Relaxed surfaces of BaSiN2 (Cmce)

Miller indices refer to the conventional cell with roughly a = 5.6 Å, b = 11.4 Å, c = 7.6 Å. A slab's termination, or an adsorbate's site, needn't be the most stable one. Unless it was free, the lattice is the bulk crystal's, which may come from another functional.

A (001) slab (8 Ba, 16 N and 8 Si atoms), relaxed in r2SCAN:
32
Lattice="5.6116 0 0 2.8058 5.7234 0 0 0 30.0182" pbc="T T F"
Ba 5.612 1.867 8.052
N 2.806 1.008 8.166
Si 5.612 5.217 8.792
N 4.247 4.396 9.38
N 6.977 4.396 9.38
Si 2.806 5.006 10.115
N 5.612 1.019 10.544
Ba 2.806 1.894 10.731
Ba 5.612 3.744 11.784
N 2.806 4.477 11.825
Si 5.612 0.465 12.236
N 1.391 1.023 13.083
N 4.221 1.023 13.083
Si 2.806 0.529 13.923
N 5.612 4.548 14.442
Ba 2.806 3.873 14.566
Ba 5.612 1.85 15.452
N 2.806 1.176 15.576
Si 5.612 5.194 16.095
N 4.197 4.7 16.935
N 7.027 4.7 16.935
Si 2.806 5.258 17.783
N 5.612 1.247 18.194
Ba 2.806 1.979 18.235
Ba 5.612 3.829 19.287
N 2.806 4.704 19.475
Si 5.612 0.717 19.903
N 1.441 1.328 20.638
N 4.171 1.328 20.638
Si 2.806 0.506 21.226
N 5.612 4.716 21.852
Ba 2.806 3.856 21.966

A (001) slab (12 Ba, 24 N and 12 Si atoms), relaxed in r2SCAN with the first 20 atoms held:
48
Lattice="5.6116 0 0 2.8058 5.7234 0 0 0 37.6123" pbc="T T F"
N 5.612 4.565 14.403
Ba 2.806 3.848 14.524
Ba 5.612 1.876 15.494
N 2.806 1.158 15.616
Si 5.612 5.166 16.073
N 4.209 4.63 16.908
N 7.015 4.63 16.908
Si 2.806 5.166 17.742
N 5.612 1.158 18.2
Ba 2.806 1.876 18.321
Ba 5.612 3.848 19.291
N 2.806 4.565 19.413
Si 5.612 0.558 19.871
N 1.403 1.094 20.705
N 4.209 1.094 20.705
Si 2.806 0.558 21.539
N 5.612 4.565 21.997
Ba 2.806 3.848 22.118
Ba 5.612 1.876 23.088
N 2.806 1.158 23.21
Ba 5.612 1.94 8.062
N 2.806 1.089 8.176
Si 5.612 5.296 8.794
N 4.246 4.474 9.379
N 6.977 4.474 9.379
Si 2.806 5.078 10.121
N 5.612 1.088 10.562
Ba 2.806 1.955 10.746
Ba 5.612 3.799 11.772
N 2.806 4.54 11.827
Si 5.612 0.527 12.255
N 1.394 1.08 13.104
N 4.217 1.08 13.104
Si 2.806 0.557 13.937
Si 5.612 5.166 23.676
N 4.2 4.643 24.509
N 7.023 4.643 24.509
Si 2.806 5.197 25.357
N 5.612 1.183 25.786
Ba 2.806 1.925 25.841
Ba 5.612 3.769 26.867
N 2.806 4.635 27.051
Si 5.612 0.645 27.491
N 1.44 1.25 28.233
N 4.172 1.25 28.233
Si 2.806 0.428 28.818
N 5.612 4.634 29.437
Ba 2.806 3.784 29.55
